Relaxed surfaces of Sc2Ti4O9 (P-3c1)

Miller indices refer to the conventional cell with roughly a = 5.2 Å, c = 14.1 Å. A slab's termination, or an adsorbate's site, needn't be the most stable one. Unless it was free, the lattice is the bulk crystal's, which may come from another functional.

A (01-12) slab with CO added as an adsorbate (1 C, 37 O, 8 Sc and 16 Ti atoms, net moment 5.5 μB), relaxed in RPBE with the first 30 atoms held:
62
Lattice="5.2418 0 0 0 16.8556 0 0 0 21.1248" pbc="T T F"
O 3.375 5.219 6.236
O 4.488 13.647 6.236
O 4.29 2.326 6.3
O 4.342 8.009 6.255
O 3.572 10.754 6.3
O 3.52 16.437 6.255
Sc 5.06 4.238 6.667
Sc 2.802 12.666 6.667
Ti 2.755 1.337 6.78
Ti 2.801 6.971 6.832
Ti 5.107 9.765 6.78
Ti 5.061 15.399 6.832
O 1.005 0.148 7.239
O 1.615 8.575 7.239
O 1.608 2.996 7.262
O 1.013 11.424 7.262
O 1.002 5.861 7.355
O 1.619 14.289 7.355
Ti 5.218 7.479 8.015
Ti 2.645 15.907 8.015
Sc 0.027 1.77 8.116
Ti 2.539 4.633 8.113
Sc 2.594 10.198 8.116
Ti 0.082 13.06 8.113
O 3.382 0.924 8.613
O 4.394 3.785 8.601
O 3.473 6.515 8.609
O 4.48 9.352 8.613
O 3.468 12.213 8.601
O 4.389 14.943 8.609
O 0.848 1.925 10.013
O 1.763 4.647 10.023
O 0.742 7.504 10.017
O 1.767 10.33 10.007
O 0.879 13.073 9.993
O 1.874 15.988 9.983
Ti 5.144 3.81 10.5
Sc 2.636 6.663 10.507
Ti 2.722 12.288 10.498
Sc 0.058 15.147 10.515
Ti 2.572 0.923 10.6
Ti 0.015 9.389 10.599
O 4.229 10.99 11.234
O 3.596 2.552 11.254
O 3.643 13.796 11.289
O 4.211 5.435 11.364
O 3.611 8.289 11.378
O 4.238 16.741 11.36
Ti 0.19 1.461 11.796
Ti 2.406 9.876 11.792
Ti 0.123 7.088 11.856
Sc 2.429 4.187 11.953
Sc 0.181 12.633 11.959
Ti 2.567 15.487 12.196
O 1.658 6.099 12.321
O 0.905 14.485 12.308
O 1.704 0.435 12.356
O 0.726 3.223 12.374
O 0.884 8.838 12.372
O 1.87 11.625 12.36
C 3.183 15.262 14.166
O 3.51 15.132 15.279

A (01-12) slab (36 O, 8 Sc and 16 Ti atoms, net moment 3.9 μB), relaxed in RPBE with the first 30 atoms held:
60
Lattice="5.2418 0 0 0 16.8556 0 0 0 21.1248" pbc="T T F"
O 3.375 5.219 6.236
O 4.488 13.647 6.236
O 4.29 2.326 6.3
O 4.342 8.009 6.255
O 3.572 10.754 6.3
O 3.52 16.437 6.255
Sc 5.06 4.238 6.667
Sc 2.802 12.666 6.667
Ti 2.755 1.337 6.78
Ti 2.801 6.971 6.832
Ti 5.107 9.765 6.78
Ti 5.061 15.399 6.832
O 1.005 0.148 7.239
O 1.615 8.575 7.239
O 1.608 2.996 7.262
O 1.013 11.424 7.262
O 1.002 5.861 7.355
O 1.619 14.289 7.355
Ti 5.218 7.479 8.015
Ti 2.645 15.907 8.015
Sc 0.027 1.77 8.116
Ti 2.539 4.633 8.113
Sc 2.594 10.198 8.116
Ti 0.082 13.06 8.113
O 3.382 0.924 8.613
O 4.394 3.785 8.601
O 3.473 6.515 8.609
O 4.48 9.352 8.613
O 3.468 12.213 8.601
O 4.389 14.943 8.609
O 0.854 1.915 10.015
O 1.776 4.643 10.024
O 0.762 7.503 10.01
O 1.769 10.339 10.016
O 0.849 13.07 10.023
O 1.859 15.933 10.01
Ti 5.162 3.795 10.512
Sc 2.649 6.658 10.509
Ti 2.703 12.221 10.513
Sc 5.214 15.087 10.508
Ti 2.598 0.95 10.609
Ti 0.024 9.375 10.61
O 3.623 2.566 11.274
O 4.24 10.995 11.27
O 4.23 5.434 11.364
O 3.628 8.279 11.387
O 3.634 13.859 11.362
O 4.237 16.709 11.385
Ti 0.181 1.459 11.793
Ti 0.134 7.092 11.843
Ti 2.443 9.886 11.792
Ti 2.486 15.519 11.843
Sc 2.441 4.191 11.959
Sc 0.182 12.618 11.957
O 1.669 6.102 12.325
O 0.953 14.53 12.324
O 1.722 0.42 12.368
O 0.755 3.21 12.387
O 0.9 8.847 12.369
O 1.867 11.638 12.388
